Relaxed structures from a DFT study of CH3CH(CH3)OH adsorbed on Si-terminated C54-TiSi2(111)

They can include metastable forms and reference structures, such as a clean host or a free molecule. Learned potentials proposed many of the starting structures, and made any amorphous part.

A slab (C3H8OSi48Ti24), relaxed in rev-vdW-DF2 with the first 30 atoms held:
84
Lattice="11.8869 0 0 -3.2621 11.4608 0 0 0 25" pbc="T T F"
Si 0.07 2.651 6
Si 6.014 2.651 6
Si 2.945 6.471 6
Si 8.889 6.471 6
Si -0.123 10.292 6
Si 5.82 10.292 6
Si 3.042 1.896 6.934
Si 8.986 1.896 6.934
Si -0.026 5.716 6.934
Si 5.917 5.716 6.934
Si 2.849 9.536 6.934
Si 8.792 9.536 6.934
Ti 5.072 0.384 7.256
Ti 11.016 0.384 7.256
Ti 2.004 4.204 7.256
Ti 7.947 4.204 7.256
Ti -1.065 8.024 7.256
Ti 4.879 8.024 7.256
Ti -0.968 3.448 8.19
Ti 4.975 3.448 8.19
Ti 1.907 7.269 8.19
Ti 7.85 7.269 8.19
Ti -1.162 11.089 8.19
Ti 4.782 11.089 8.19
Si 1.062 1.936 8.512
Si 7.005 1.936 8.512
Si 3.937 5.757 8.512
Si 9.88 5.757 8.512
Si 0.868 9.577 8.512
Si 6.812 9.577 8.512
Si 3.997 1.211 9.453
Si 9.932 1.219 9.459
Si 0.926 5.033 9.456
Si 6.858 5.043 9.459
Si -2.139 8.849 9.456
Si 3.803 8.852 9.455
Si 2.92 3.459 9.737
Si -0.144 7.272 9.724
Si 5.792 7.28 9.74
Si 2.724 11.087 9.723
Si 8.664 11.091 9.732
Si 8.841 3.474 9.75
Si -0.031 2.719 10.548
Si 5.891 2.711 10.498
Si 2.831 6.519 10.543
Si 8.761 6.512 10.524
Si -0.243 10.338 10.539
Si 5.693 10.341 10.545
Ti 1.99 1.175 11.111
Ti 7.925 1.187 11.133
Ti -1.077 5.019 11.133
Ti 4.87 4.996 11.146
Ti 1.798 8.822 11.114
Ti 7.741 8.827 11.126
Ti 4.907 0.429 11.881
Ti 10.88 0.435 11.903
Ti 1.846 4.271 11.9
Ti -1.17 8.12 11.876
Ti 4.717 8.093 11.899
Si 9.809 2.74 12.149
Ti 7.821 4.266 12.065
Si 3.767 2.737 12.266
Si 0.74 6.574 12.268
Si 6.671 6.595 12.271
Si -2.323 10.388 12.256
Si 3.611 10.39 12.254
Si 6.084 2.539 12.819
Si 0.245 2.557 12.912
Si 3.072 6.424 12.905
Si 8.995 6.599 12.856
Si 0.013 10.249 12.906
Si 5.949 10.25 12.906
O 7.914 4.244 14.409
H 8.799 2.459 14.784
H 7.861 5.146 14.781
H 10.506 4.264 15.053
C 8.561 3.357 15.378
C 9.84 3.998 15.887
H 6.663 2.556 16.053
C 7.572 3.006 16.476
H 10.377 3.303 16.549
H 9.615 4.91 16.465
H 7.287 3.904 17.047
H 8.023 2.286 17.175

A slab (C3H8OSi48Ti24), relaxed in rev-vdW-DF2 with the first 30 atoms held:
84
Lattice="11.8869 0 0 -3.2621 11.4608 0 0 0 25" pbc="T T F"
Si 0.07 2.651 6
Si 6.014 2.651 6
Si 2.945 6.471 6
Si 8.889 6.471 6
Si -0.123 10.292 6
Si 5.82 10.292 6
Si 3.042 1.896 6.934
Si 8.986 1.896 6.934
Si -0.026 5.716 6.934
Si 5.917 5.716 6.934
Si 2.849 9.536 6.934
Si 8.792 9.536 6.934
Ti 5.072 0.384 7.256
Ti 11.016 0.384 7.256
Ti 2.004 4.204 7.256
Ti 7.947 4.204 7.256
Ti -1.065 8.024 7.256
Ti 4.879 8.024 7.256
Ti -0.968 3.448 8.19
Ti 4.975 3.448 8.19
Ti 1.907 7.269 8.19
Ti 7.85 7.269 8.19
Ti -1.162 11.089 8.19
Ti 4.782 11.089 8.19
Si 1.062 1.936 8.512
Si 7.005 1.936 8.512
Si 3.937 5.757 8.512
Si 9.88 5.757 8.512
Si 0.868 9.577 8.512
Si 6.812 9.577 8.512
Si 3.996 1.209 9.456
Si 9.944 1.208 9.461
Si 0.932 5.03 9.458
Si 6.873 5.028 9.461
Si -2.136 8.845 9.455
Si 3.808 8.852 9.46
Si 2.922 3.454 9.731
Si 8.865 3.451 9.737
Si -0.145 7.269 9.732
Si 5.799 7.271 9.737
Si 2.722 11.091 9.734
Si 8.673 11.091 9.729
Si -0.046 2.705 10.538
Si 5.896 2.701 10.54
Si 2.828 6.524 10.542
Si 8.77 6.521 10.544
Si 5.708 10.34 10.541
Si -0.262 10.355 10.555
Ti 1.988 1.191 11.104
Ti 7.94 1.179 11.129
Ti -1.075 4.998 11.123
Ti 4.869 5.003 11.129
Ti 1.793 8.825 11.117
Ti 7.754 8.829 11.137
Ti 4.9 0.422 11.908
Ti 10.898 0.432 11.904
Ti 1.86 4.27 11.899
Ti 7.805 4.263 11.905
Ti -1.203 8.083 11.883
Ti 4.737 8.088 11.898
Si 3.619 10.391 12.248
Si 3.81 2.745 12.255
Si 9.762 2.738 12.256
Si 0.731 6.565 12.283
Si 6.691 6.571 12.265
Si -2.234 10.396 12.277
Si 0.213 2.599 12.898
Si 6.144 2.582 12.898
Si 3.083 6.421 12.901
Si 9.031 6.43 12.905
Si 5.956 10.247 12.901
Si 0.099 10.139 12.988
H 0.383 8.293 14.592
H 2.555 9.341 14.732
O 0.474 9.234 14.882
H 4.87 0.098 15.366
C 1.795 9.409 15.532
H 1.959 7.305 16.039
C 1.793 10.796 16.136
C 1.991 8.289 16.533
H 2.773 11.002 16.588
H 1.018 10.88 16.913
H 2.978 8.387 17.008
H 1.219 8.322 17.316

A slab (C3H8OSi48Ti24), relaxed in rev-vdW-DF2 with the first 30 atoms held:
84
Lattice="11.8869 0 0 -3.2621 11.4608 0 0 0 25" pbc="T T F"
Si 0.07 2.651 6
Si 6.014 2.651 6
Si 2.945 6.471 6
Si 8.889 6.471 6
Si -0.123 10.292 6
Si 5.82 10.292 6
Si 3.042 1.896 6.934
Si 8.986 1.896 6.934
Si -0.026 5.716 6.934
Si 5.917 5.716 6.934
Si 2.849 9.536 6.934
Si 8.792 9.536 6.934
Ti 5.072 0.384 7.256
Ti 11.016 0.384 7.256
Ti 2.004 4.204 7.256
Ti 7.947 4.204 7.256
Ti -1.065 8.024 7.256
Ti 4.879 8.024 7.256
Ti -0.968 3.448 8.19
Ti 4.975 3.448 8.19
Ti 1.907 7.269 8.19
Ti 7.85 7.269 8.19
Ti -1.162 11.089 8.19
Ti 4.782 11.089 8.19
Si 1.062 1.936 8.512
Si 7.005 1.936 8.512
Si 3.937 5.757 8.512
Si 9.88 5.757 8.512
Si 0.868 9.577 8.512
Si 6.812 9.577 8.512
Si 3.997 1.211 9.455
Si 9.941 1.21 9.455
Si 0.928 5.032 9.453
Si 6.863 5.039 9.459
Si -2.142 8.853 9.457
Si 3.789 8.864 9.459
Si 2.917 3.447 9.723
Si 8.857 3.451 9.734
Si -0.148 7.279 9.738
Si 2.724 11.101 9.74
Si 8.674 11.093 9.725
Si 5.773 7.294 9.753
Si -0.049 2.698 10.54
Si 5.887 2.701 10.545
Si 2.824 6.532 10.496
Si 8.788 6.538 10.548
Si -0.236 10.34 10.544
Si 5.692 10.338 10.517
Ti 1.992 1.181 11.115
Ti 7.935 1.187 11.125
Ti -1.08 4.995 11.114
Ti 4.856 5.005 11.134
Ti 1.802 8.816 11.148
Ti 7.741 8.839 11.133
Ti 4.914 0.45 11.9
Ti 10.906 0.477 11.877
Ti 1.839 4.25 11.881
Ti 7.809 4.256 11.905
Ti -1.221 8.092 11.901
Ti 4.748 8.092 12.063
Si 6.732 6.558 12.156
Si 3.807 2.748 12.251
Si 9.757 2.749 12.258
Si 0.694 6.554 12.269
Si -2.328 10.396 12.267
Si 3.609 10.415 12.265
Si 3.013 6.363 12.815
Si 5.939 10.388 12.847
Si 0.207 2.608 12.907
Si 6.146 2.603 12.905
Si 9.049 6.397 12.915
Si 0.004 10.245 12.907
O 5.038 8.016 14.413
H 5.293 7.123 14.714
H 4.188 9.723 15.089
H 2.422 7.995 15.181
C 4.431 8.743 15.531
C 3.154 8.067 15.998
H 6.373 9.4 16.228
H 3.358 7.052 16.379
C 5.472 8.912 16.624
H 2.7 8.649 16.814
H 5.758 7.935 17.046
H 5.069 9.527 17.442

A slab (C3H8OSi48Ti24), relaxed in rev-vdW-DF2 with the first 30 atoms held:
84
Lattice="11.8869 0 0 -3.2621 11.4608 0 0 0 25" pbc="T T F"
Si 0.07 2.651 6
Si 6.014 2.651 6
Si 2.945 6.471 6
Si 8.889 6.471 6
Si -0.123 10.292 6
Si 5.82 10.292 6
Si 3.042 1.896 6.934
Si 8.986 1.896 6.934
Si -0.026 5.716 6.934
Si 5.917 5.716 6.934
Si 2.849 9.536 6.934
Si 8.792 9.536 6.934
Ti 5.072 0.384 7.256
Ti 11.016 0.384 7.256
Ti 2.004 4.204 7.256
Ti 7.947 4.204 7.256
Ti -1.065 8.024 7.256
Ti 4.879 8.024 7.256
Ti -0.968 3.448 8.19
Ti 4.975 3.448 8.19
Ti 1.907 7.269 8.19
Ti 7.85 7.269 8.19
Ti -1.162 11.089 8.19
Ti 4.782 11.089 8.19
Si 1.062 1.936 8.512
Si 7.005 1.936 8.512
Si 3.937 5.757 8.512
Si 9.88 5.757 8.512
Si 0.868 9.577 8.512
Si 6.812 9.577 8.512
Si 3.999 1.208 9.461
Si 9.943 1.21 9.457
Si 0.933 5.032 9.46
Si 6.876 5.025 9.456
Si 3.807 8.849 9.461
Si -2.141 8.85 9.455
Si 8.867 3.449 9.732
Si 2.924 3.45 9.738
Si -0.153 7.271 9.733
Si 5.798 7.271 9.729
Si 2.728 11.091 9.737
Si 8.672 11.095 9.731
Si -0.046 2.704 10.544
Si 5.895 2.701 10.543
Si 2.833 6.52 10.54
Si -0.241 10.342 10.541
Si 5.703 10.346 10.538
Si 8.75 6.536 10.555
Ti 1.995 1.182 11.129
Ti 7.937 1.179 11.124
Ti -1.083 5.006 11.115
Ti 4.879 5.009 11.138
Ti 1.803 8.819 11.129
Ti 7.738 8.833 11.103
Ti 4.929 0.443 11.905
Ti 10.873 0.449 11.899
Ti 1.861 4.268 11.899
Ti 7.812 4.264 11.886
Ti -1.238 8.065 11.905
Ti 4.761 8.073 11.905
Si 0.742 6.571 12.248
Si 9.747 2.744 12.28
Si 3.815 2.751 12.266
Si 6.78 6.577 12.276
Si -2.327 10.386 12.255
Si 3.625 10.378 12.256
Si 0.21 2.599 12.905
Si 6.155 2.609 12.904
Si 3.079 6.428 12.9
Si 0.008 10.221 12.898
Si 5.963 10.239 12.898
Si 9.117 6.316 12.986
H 9.621 4.486 14.558
H -0.289 5.882 14.807
O 9.56 5.425 14.861
H -1.62 7.89 15.444
C -1.082 5.798 15.573
H -0.585 3.737 16.039
C -1.342 7.147 16.206
C -0.741 4.697 16.556
H -0.43 7.501 16.708
H 9.735 7.08 16.947
H 0.195 4.946 17.077
H 10.349 4.577 17.304

A slab (C3H8OSi48Ti24), relaxed in rev-vdW-DF2 with the first 30 atoms held:
84
Lattice="11.8869 0 0 -3.2621 11.4608 0 0 0 25" pbc="T T F"
Si 0.07 2.651 6
Si 6.014 2.651 6
Si 2.945 6.471 6
Si 8.889 6.471 6
Si -0.123 10.292 6
Si 5.82 10.292 6
Si 3.042 1.896 6.934
Si 8.986 1.896 6.934
Si -0.026 5.716 6.934
Si 5.917 5.716 6.934
Si 2.849 9.536 6.934
Si 8.792 9.536 6.934
Ti 5.072 0.384 7.256
Ti 11.016 0.384 7.256
Ti 2.004 4.204 7.256
Ti 7.947 4.204 7.256
Ti -1.065 8.024 7.256
Ti 4.879 8.024 7.256
Ti -0.968 3.448 8.19
Ti 4.975 3.448 8.19
Ti 1.907 7.269 8.19
Ti 7.85 7.269 8.19
Ti -1.162 11.089 8.19
Ti 4.782 11.089 8.19
Si 1.062 1.936 8.512
Si 7.005 1.936 8.512
Si 3.937 5.757 8.512
Si 9.88 5.757 8.512
Si 0.868 9.577 8.512
Si 6.812 9.577 8.512
Si 3.996 1.21 9.454
Si 9.941 1.209 9.456
Si 0.932 5.034 9.453
Si 6.863 5.04 9.458
Si -2.143 8.853 9.456
Si 3.786 8.866 9.457
Si 2.918 3.446 9.724
Si 8.857 3.45 9.731
Si -0.148 7.278 9.737
Si 5.768 7.298 9.747
Si 2.726 11.103 9.741
Si 8.675 11.094 9.725
Si -0.049 2.696 10.539
Si 5.887 2.698 10.545
Si 2.836 6.539 10.512
Si 8.792 6.541 10.548
Si -0.238 10.339 10.541
Si 5.695 10.338 10.514
Ti 1.992 1.18 11.115
Ti 7.933 1.185 11.125
Ti -1.077 4.993 11.108
Ti 4.857 5.001 11.128
Ti 1.798 8.819 11.147
Ti 7.74 8.839 11.136
Ti 4.912 0.45 11.899
Ti 10.904 0.475 11.877
Ti 1.837 4.245 11.881
Ti 7.813 4.251 11.902
Ti -1.222 8.091 11.9
Si 6.745 6.549 12.13
Ti 4.755 8.075 12.077
Si 3.807 2.748 12.254
Si 9.759 2.745 12.254
Si 0.694 6.551 12.263
Si -2.332 10.394 12.271
Si 3.601 10.41 12.274
Si 3.009 6.343 12.84
Si 5.915 10.403 12.844
Si 0.208 2.6 12.906
Si 6.145 2.605 12.905
Si 9.066 6.374 12.912
Si 0 10.247 12.903
O 4.979 8.002 14.41
H 6.975 8.201 14.697
H 4.199 7.591 14.832
H 6.351 5.813 15.096
C 6.111 7.958 15.338
C 6.258 6.556 15.902
H 5.814 10.019 15.943
C 5.931 9.027 16.401
H 5.387 6.293 16.525
H 7.156 6.492 16.534
H 5.041 8.82 17.018
H 6.808 9.052 17.066
